Relaxed structures: PtTe2 on GaSe

In the stack, the two sheets are strained by up to about 3% to share a cell.

The stack (Ga26Pt12Se26Te24), relaxed in r2SCAN+rVV10:
88
Lattice="13.6227 0 0 -6.8114 11.7976 0 0 0 25.2387" pbc="T T F"
Se 7.86 0.304 7.009
Se 4.192 1.212 7.009
Se 0.523 2.117 7.008
Se 10.478 3.025 7.01
Se 6.812 3.932 7.009
Se 3.145 4.839 7.008
Se -0.524 5.747 7.009
Se 9.431 6.654 7.008
Se 5.764 7.561 7.009
Se 2.096 8.469 7.01
Se -1.571 9.379 7.01
Se -5.24 10.286 7.008
Se 4.715 11.192 7.008
Ga -0.001 0 8.158
Ga 9.957 0.907 8.16
Ga 6.287 1.816 8.162
Ga 2.617 2.722 8.16
Ga -1.048 3.628 8.16
Ga 8.907 4.537 8.162
Ga 5.24 5.444 8.161
Ga 1.572 6.349 8.159
Ga -2.097 7.261 8.159
Ga 7.86 8.169 8.157
Ga 4.193 9.075 8.159
Ga 0.527 9.984 8.159
Ga -3.145 10.892 8.158
Ga 13.619 0.002 10.587
Ga 9.951 0.908 10.599
Ga 6.29 1.819 10.604
Ga 2.618 2.726 10.597
Ga -1.053 3.631 10.597
Ga 8.905 4.536 10.603
Ga 5.241 5.438 10.601
Ga 1.572 6.347 10.599
Ga -2.096 7.263 10.597
Ga 7.862 8.165 10.591
Ga 4.192 9.07 10.593
Ga 0.53 9.987 10.599
Ga -3.14 10.896 10.592
Se 4.184 1.219 11.749
Se 0.512 2.116 11.741
Se 5.774 7.559 11.743
Se -1.57 9.387 11.749
Se -5.238 10.291 11.726
Se 4.715 11.181 11.737
Se 7.858 0.301 11.761
Se 10.476 3.02 11.758
Se 6.814 3.934 11.766
Se 3.142 4.84 11.759
Se -0.526 5.748 11.756
Se 9.438 6.66 11.751
Se 2.099 8.464 11.753
Te 4.858 0.164 15.418
Te 11.663 0.182 15.428
Te 1.458 2.136 15.425
Te 8.257 2.14 15.41
Te -1.959 4.104 15.412
Te 4.854 4.099 15.411
Te 1.447 6.07 15.407
Te 8.247 6.063 15.417
Te -1.964 8.027 15.414
Te 4.842 8.04 15.422
Te -5.369 9.996 15.437
Te 1.443 10.008 15.411
Pt 0.311 0.173 16.843
Pt 7.125 0.171 16.834
Pt 3.722 2.135 16.837
Pt 10.525 2.142 16.837
Pt 0.312 4.105 16.831
Pt 7.12 4.1 16.835
Pt -3.098 6.067 16.833
Pt 3.714 6.067 16.833
Pt 0.311 8.035 16.828
Pt 7.116 8.031 16.841
Pt -3.093 9.998 16.838
Pt 3.713 10.005 16.837
Te -0.826 6.07 18.248
Te 2.579 8.034 18.25
Te 2.586 0.169 18.256
Te 9.391 0.175 18.256
Te -0.826 2.142 18.254
Te 5.99 2.135 18.259
Te 2.582 4.101 18.252
Te 9.388 4.104 18.257
Te 5.982 6.063 18.256
Te -4.232 8.031 18.254
Te -0.82 10.001 18.252
Te 5.983 10.001 18.255
